Relaxed crystal structures

Sr3NdMn2O8 (Amm2), relaxed in r2SCAN:
{"group": "Amm2", "cell": {"a": 5.445, "b": 5.444, "c": 12.282}, "sites": [["Sr", "2a", 0, 0, 0], ["Sr", "2a", 0, 0, 0.2852], ["Sr", "2b", 0.5, 0, 0.4968], ["Nd", "2b", 0.5, 0, 0.7786], ["Mn", "2a", 0, 0, 0.64], ["Mn", "2b", 0.5, 0, 0.1401], ["O", "2a", 0, 0, 0.4847], ["O", "2a", 0, 0, 0.801], ["O", "2b", 0.5, 0, 0.299], ["O", "2b", 0.5, 0, 0.9736], ["O", "8f", 0.2557, 0.2457, 0.6448]]}

Sr2Ir3O8 (R-3m), relaxed in HSE06:
{"group": "R-3m", "cell": {"a": 6.308, "c": 15.886}, "sites": [["Sr", "6c", 0, 0, 0.1441], ["Ir", "9e", 0.5, 0, 0], ["O", "6c", 0, 0, 0.3945], ["O", "18h", 0.812, 0.188, 0.063]]}
